Relaxed structures: I4/mcm Ir3Si(001) on R-3m Bi2Te2S(0001)

3 cells of Ir3Si(001) on 5 of Bi2Te2S(0001), with [110] along [10-10]; the film is strained by −0.2% and −4.0% in the plane and +1.7% along its normal. The learned potential PET-MAD placed the film on the substrate, for up to three pairs of terminations. DFT then relaxed up to 6 Å on each side of the interface, with the rest of the substrate held and the rest of the film rigid, and the same atoms of each slab alone.

The interface (30 Bi, 54 Ir, 15 S, 18 Si and 30 Te atoms), relaxed in r2SCAN+rVV10:
147
Lattice="0 7.3771 0 -10.648 -3.6886 0 0 0 53.76" pbc="T T F"
Te -10.642 -3.686 6.844
Te -8.512 0.003 6.844
Te -4.253 0.003 6.844
Te -6.383 3.692 6.844
Te -2.124 3.692 6.844
Bi -8.513 -2.454 8.616
Bi -10.643 1.235 8.616
Bi -6.384 1.235 8.616
Bi -2.124 1.235 8.616
Bi -4.254 4.924 8.616
S -10.643 -1.227 10.359
S -6.384 -1.227 10.359
S -8.514 2.462 10.359
S -4.254 2.462 10.359
S -2.125 6.15 10.359
Bi -8.518 0 12.083
Bi -4.259 0 12.083
Bi 0 0 12.083
Bi -6.389 3.689 12.083
Bi -2.13 3.689 12.083
Te -8.518 -2.459 13.86
Te -6.389 1.229 13.86
Te -2.13 1.23 13.86
Te -4.259 4.918 13.86
Te 0 4.918 13.86
Te -6.389 -1.23 17.039
Te -8.518 2.459 17.039
Te -4.259 2.459 17.039
Te 0 2.459 17.039
Te -2.13 6.148 17.039
Bi -8.518 0 18.817
Bi -4.259 0 18.817
Bi 0 0 18.817
Bi -6.389 3.689 18.817
Bi -2.13 3.689 18.817
S -8.518 -2.459 20.547
S -6.389 1.229 20.547
S -2.13 1.23 20.547
S -4.259 4.918 20.547
S 0 4.918 20.547
Bi -6.389 -1.23 22.277
Bi -8.518 2.459 22.277
Bi -4.259 2.459 22.277
Bi 0 2.459 22.277
Bi -2.13 6.148 22.277
Te -8.518 0 24.054
Te -4.259 0 24.054
Te 0 0 24.054
Te -6.389 3.689 24.054
Te -2.13 3.689 24.054
Te -8.518 -2.459 27.233
Te -6.389 1.229 27.233
Te -2.13 1.23 27.233
Te -4.259 4.918 27.233
Te 0 4.918 27.233
Bi -6.389 -1.23 29.01
Bi -8.518 2.459 29.01
Bi -4.259 2.459 29.01
Bi 0 2.459 29.01
Bi -2.13 6.148 29.01
S -0.097 -0.015 30.675
S -2.025 3.673 30.668
S -8.409 0.06 30.789
S -4.37 0.061 30.799
S -6.399 3.569 30.778
Bi -6.393 0.981 32.23
Bi -8.777 -2.835 32.627
Bi -3.997 4.553 32.622
Bi -10.469 1.758 32.677
Bi -2.309 1.768 32.679
Te -6.384 -1.6 34.119
Te -10.632 -1.119 34.428
Te -2.143 6.258 34.425
Te -8.19 1.848 34.934
Te -4.583 1.841 34.934
Ir -9.922 -2.321 36.734
Ir -6.387 -1.406 36.726
Ir -2.845 5.058 36.736
Ir -8.619 -0.037 36.843
Ir -4.152 -0.04 36.841
Ir -1.521 0.02 36.831
Ir -9.976 2.326 36.802
Ir -2.795 2.327 36.806
Ir -7.701 3.683 36.832
Ir -5.066 3.687 36.82
Ir -0.603 3.706 36.836
Ir -6.385 1.327 36.868
Ir -8.162 -1.874 38.778
Si -6.387 -0.064 38.788
Si -9.93 -0.023 38.826
Si -2.838 -0.027 38.822
Ir -8.189 1.847 38.799
Ir -4.586 1.846 38.796
Ir -1.052 1.792 38.786
Si -9.94 3.686 38.766
Si -6.38 3.665 38.811
Si -2.834 3.685 38.77
Ir -4.612 5.499 38.777
Ir -1.074 5.483 38.785
Ir -9.935 -1.387 40.81
Ir -7.704 -0.014 40.809
Ir -5.07 -0.014 40.809
Ir -0.601 -0.029 40.806
Ir -9.944 1.348 40.815
Ir -2.829 1.345 40.809
Ir -6.388 2.305 40.801
Ir -8.618 3.674 40.818
Ir -4.157 3.67 40.821
Ir -1.524 3.66 40.808
Ir -6.387 5.038 40.807
Ir -2.839 5.987 40.808
Ir -8.162 -1.863 42.842
Si -9.936 -0.024 42.811
Si -2.837 -0.024 42.811
Ir -8.162 1.826 42.841
Ir -4.613 1.826 42.842
Ir -1.064 1.826 42.841
Si -6.387 3.665 42.811
Ir -4.613 5.515 42.841
Ir -1.064 5.515 42.842
Si -6.387 -0.023 42.856
Si -9.936 3.666 42.856
Si -2.838 3.666 42.856
Ir -8.606 -0.021 44.832
Ir -4.167 -0.019 44.832
Ir -1.508 -0.021 44.832
Ir -7.716 3.669 44.832
Ir -5.057 3.668 44.832
Ir -0.618 3.669 44.832
Ir -9.937 -2.324 44.851
Ir -6.386 -1.408 44.856
Ir -6.388 1.365 44.851
Ir -9.936 2.281 44.856
Ir -2.837 2.281 44.856
Ir -2.839 5.053 44.851
Ir -8.166 -1.864 46.859
Si -9.937 -0.018 46.921
Si -6.386 -0.025 46.902
Si -2.838 -0.018 46.921
Ir -8.158 1.824 46.858
Ir -4.617 1.825 46.859
Ir -1.06 1.824 46.858
Si -9.935 3.664 46.902
Si -6.388 3.67 46.921
Si -2.837 3.664 46.902
Ir -4.609 5.513 46.858
Ir -1.067 5.513 46.859

The strained slab of I4/mcm Ir3Si(001) alone (54 Ir and 18 Si atoms), relaxed in r2SCAN+rVV10:
72
Lattice="0 7.3771 0 -10.648 -3.6886 0 0 0 24" pbc="T T F"
Ir -9.954 -2.392 6.945
Ir -6.371 -1.389 6.943
Ir -6.405 1.297 6.945
Ir -9.92 2.3 6.943
Ir -2.822 2.3 6.943
Ir -2.855 4.985 6.945
Ir -8.648 -0.061 6.958
Ir -1.549 -0.061 6.958
Ir -4.127 -0.031 6.961
Ir -5.099 3.627 6.958
Ir -7.677 3.658 6.961
Ir -0.578 3.658 6.961
Ir -8.162 -1.888 8.915
Si -9.934 -0.043 8.948
Si -6.389 -0.046 8.904
Si -2.836 -0.043 8.948
Ir -8.164 1.8 8.924
Ir -4.613 1.801 8.915
Ir -1.065 1.801 8.924
Si -9.938 3.643 8.904
Si -6.385 3.646 8.948
Si -2.839 3.643 8.904
Ir -4.614 5.489 8.924
Ir -1.064 5.489 8.915
Ir -9.937 -1.414 10.934
Ir -7.707 -0.044 10.935
Ir -5.069 -0.043 10.934
Ir -0.609 -0.044 10.935
Ir -9.939 1.326 10.937
Ir -2.84 1.326 10.938
Ir -6.388 2.275 10.934
Ir -8.619 3.646 10.934
Ir -4.158 3.645 10.935
Ir -1.52 3.646 10.934
Ir -6.39 5.015 10.937
Ir -2.838 5.963 10.934
Si -9.937 -0.047 12.939
Si -2.838 -0.047 12.939
Si -6.387 3.641 12.939
Ir -8.163 -1.886 12.97
Si -6.388 -0.047 12.984
Ir -8.163 1.802 12.97
Ir -4.614 1.802 12.97
Ir -1.065 1.802 12.97
Si -9.937 3.642 12.984
Si -2.838 3.642 12.984
Ir -4.614 5.491 12.97
Ir -1.065 5.491 12.97
Ir -9.938 -2.347 14.979
Ir -6.387 -1.432 14.984
Ir -8.607 -0.045 14.961
Ir -4.168 -0.043 14.96
Ir -1.508 -0.045 14.961
Ir -6.389 1.341 14.979
Ir -9.936 2.257 14.984
Ir -2.838 2.257 14.984
Ir -7.717 3.646 14.96
Ir -5.058 3.644 14.961
Ir -0.618 3.646 14.96
Ir -2.839 5.03 14.979
Ir -8.167 -1.888 16.987
Si -9.938 -0.042 17.049
Si -6.387 -0.049 17.031
Si -2.839 -0.042 17.049
Ir -8.159 1.8 16.987
Ir -4.617 1.801 16.987
Ir -1.061 1.8 16.987
Si -9.936 3.64 17.031
Si -6.388 3.646 17.049
Si -2.837 3.64 17.031
Ir -4.61 5.489 16.987
Ir -1.068 5.49 16.987

The interface (30 Bi, 54 Ir, 15 S, 18 Si and 30 Te atoms), relaxed in r2SCAN+rVV10:
147
Lattice="0 7.3771 0 -10.648 -3.6886 0 0 0 53.76" pbc="T T F"
Te -10.642 -3.686 6.761
Te -8.512 0.003 6.761
Te -4.253 0.003 6.761
Te -6.383 3.692 6.761
Te -2.124 3.692 6.761
Bi -8.513 -2.454 8.533
Bi -10.643 1.235 8.533
Bi -6.384 1.235 8.533
Bi -2.124 1.235 8.533
Bi -4.254 4.924 8.533
S -10.643 -1.227 10.276
S -6.384 -1.227 10.276
S -8.514 2.462 10.276
S -4.254 2.462 10.276
S -2.125 6.15 10.276
Bi -8.518 0 12
Bi -4.259 0 12
Bi 0 0 12
Bi -6.389 3.689 12
Bi -2.13 3.689 12
Te -8.518 -2.459 13.777
Te -6.389 1.229 13.777
Te -2.13 1.23 13.777
Te -4.259 4.918 13.777
Te 0 4.918 13.777
Te -6.389 -1.23 16.956
Te -8.518 2.459 16.956
Te -4.259 2.459 16.956
Te 0 2.459 16.956
Te -2.13 6.148 16.956
Bi -8.518 0 18.733
Bi -4.259 0 18.733
Bi 0 0 18.733
Bi -6.389 3.689 18.733
Bi -2.13 3.689 18.733
S -8.518 -2.459 20.464
S -6.389 1.229 20.464
S -2.13 1.23 20.464
S -4.259 4.918 20.464
S 0 4.918 20.464
Bi -6.389 -1.23 22.194
Bi -8.518 2.459 22.194
Bi -4.259 2.459 22.194
Bi 0 2.459 22.194
Bi -2.13 6.148 22.194
Te -8.518 0 23.971
Te -4.259 0 23.971
Te 0 0 23.971
Te -6.389 3.689 23.971
Te -2.13 3.689 23.971
Te -8.518 -2.459 27.15
Te -6.389 1.229 27.15
Te -2.13 1.23 27.15
Te -4.259 4.918 27.15
Te 0 4.918 27.15
Bi -6.389 -1.23 28.927
Bi -8.518 2.459 28.927
Bi -4.259 2.459 28.927
Bi 0 2.459 28.927
Bi -2.13 6.148 28.927
S -4.222 -0.067 30.635
S -8.476 0.059 30.649
S -6.434 3.735 30.649
S -0.026 7.308 30.631
S -2.126 3.588 30.748
Bi -8.437 -2.459 32.322
Bi -6.463 1.226 32.317
Bi -3.772 4.966 32.425
Bi -0.484 4.967 32.425
Bi -2.119 0.943 32.672
Te -6.418 -1.2 34.11
Te -8.472 2.488 34.113
Te -4.226 2.475 34.139
Te -0.016 2.478 34.144
Te -2.114 6.618 35.334
Ir -6.921 -0.95 36.679
Ir -4.097 2.644 36.744
Ir -7.956 2.73 36.68
Ir -0.135 2.632 36.754
Si -8.897 0.46 36.871
Si -5.985 4.158 36.868
Si -2.123 1.202 36.989
Si -2.114 4.11 36.995
Ir -4.038 5.666 36.984
Ir -0.187 5.658 36.982
Si -9.707 -3.218 37.083
Si -5.161 0.474 37.082
Ir -3.418 0.403 38.907
Ir -0.807 0.412 38.896
Ir -9.207 -1.854 38.971
Ir -7.848 0.45 38.974
Ir -5.661 1.834 38.971
Ir -2.114 2.754 38.974
Ir -7.026 4.135 38.976
Ir -2.112 5.484 38.972
Ir -5.652 -0.964 39.102
Ir -10.508 0.408 39.129
Ir -9.225 2.725 39.1
Ir -4.367 4.098 39.122
Ir -7.453 -1.463 41.023
Si -2.11 0.393 41.038
Si -5.659 0.458 41.031
Ir -7.42 2.231 41.021
Ir -3.863 2.193 40.994
Ir -0.361 2.195 40.995
Si -9.217 4.147 41.031
Si -2.112 4.139 41.018
Ir -3.865 5.937 41.039
Ir -0.365 5.943 41.036
Si -9.156 0.405 41.074
Si -5.712 4.094 41.073
Ir -10.541 -3.295 43.068
Ir -5.664 -1.908 43.062
Ir -9.213 -0.996 43.056
Ir -6.992 0.394 43.068
Ir -4.333 0.393 43.067
Ir -9.213 1.78 43.062
Ir -2.115 1.78 43.062
Ir -5.663 2.692 43.056
Ir -7.883 4.082 43.067
Ir -3.442 4.082 43.068
Ir -0.784 4.082 43.067
Ir -2.114 6.381 43.056
Si -9.204 0.387 45.014
Si -2.105 0.387 45.014
Si -5.654 4.076 45.014
Ir -7.439 -1.448 45.062
Si -5.659 0.398 45.093
Ir -7.437 2.236 45.063
Ir -3.89 2.241 45.062
Ir -0.338 2.236 45.063
Si -9.208 4.087 45.093
Si -2.11 4.087 45.093
Ir -3.888 5.925 45.063
Ir -0.341 5.929 45.062
Ir -5.664 -0.948 47.05
Ir -10.507 0.396 46.988
Ir -7.919 0.396 47.002
Ir -3.408 0.396 46.988
Ir -0.821 0.396 47.002
Ir -9.213 2.741 47.05
Ir -2.115 2.741 47.05
Ir -6.957 4.085 46.988
Ir -4.37 4.084 47.002
Ir -9.213 -1.949 47.051
Ir -5.664 1.74 47.051
Ir -2.115 5.428 47.051

The strained slab of I4/mcm Ir3Si(001) alone (54 Ir and 18 Si atoms), relaxed in r2SCAN+rVV10:
72
Lattice="0 7.3771 0 -10.648 -3.6886 0 0 0 24" pbc="T T F"
Si -8.939 0.149 6.894
Si -2.119 0.957 6.92
Si -5.943 3.843 6.894
Ir -7.117 -1.407 7.035
Ir -7.759 2.278 7.04
Ir -4.057 2.362 7.005
Ir -0.178 2.352 7.005
Si -2.117 4.029 6.957
Ir -4.172 5.409 7.028
Ir -0.057 5.404 7.024
Si -5.368 0.208 7.092
Si -9.511 3.895 7.09
Ir -3.429 0.237 8.838
Ir -0.798 0.239 8.83
Ir -2.113 5.33 8.942
Ir -9.18 -2.042 9.027
Ir -5.69 1.644 9.028
Ir -2.117 2.577 8.99
Ir -7.887 0.276 9.095
Ir -6.993 3.956 9.094
Ir -5.633 -1.128 9.2
Ir -10.529 0.236 9.243
Ir -9.248 2.564 9.198
Ir -4.35 3.931 9.246
Si -2.111 0.263 11.025
Si -2.115 3.997 11.039
Ir -7.458 -1.591 11.101
Si -5.65 0.332 11.102
Ir -3.845 2.047 11.063
Ir -7.422 2.096 11.103
Ir -0.388 2.05 11.065
Si -9.231 4.022 11.101
Ir -3.823 5.832 11.091
Ir -0.407 5.83 11.089
Si -9.167 0.27 11.166
Si -5.715 3.958 11.166
Ir -10.543 -3.43 13.136
Ir -9.215 -1.131 13.124
Ir -6.994 0.259 13.136
Ir -4.335 0.258 13.135
Ir -9.216 1.645 13.13
Ir -2.117 1.645 13.13
Ir -5.665 2.557 13.124
Ir -7.885 3.947 13.135
Ir -3.444 3.948 13.136
Ir -0.786 3.947 13.135
Ir -5.666 5.334 13.13
Ir -2.116 6.246 13.124
Ir -7.442 -1.583 15.13
Si -9.206 0.253 15.082
Si -2.107 0.252 15.082
Ir -7.439 2.101 15.13
Ir -3.892 2.106 15.13
Ir -0.341 2.102 15.13
Si -5.656 3.941 15.082
Ir -3.89 5.79 15.13
Ir -0.343 5.794 15.13
Si -5.661 0.263 15.161
Si -9.21 3.952 15.161
Si -2.112 3.952 15.161
Ir -9.215 -2.083 17.119
Ir -5.666 -1.083 17.118
Ir -10.509 0.261 17.056
Ir -7.921 0.261 17.07
Ir -3.41 0.261 17.056
Ir -0.823 0.261 17.07
Ir -5.666 1.605 17.119
Ir -9.215 2.606 17.118
Ir -2.117 2.606 17.118
Ir -6.959 3.95 17.056
Ir -4.372 3.949 17.07
Ir -2.117 5.294 17.119
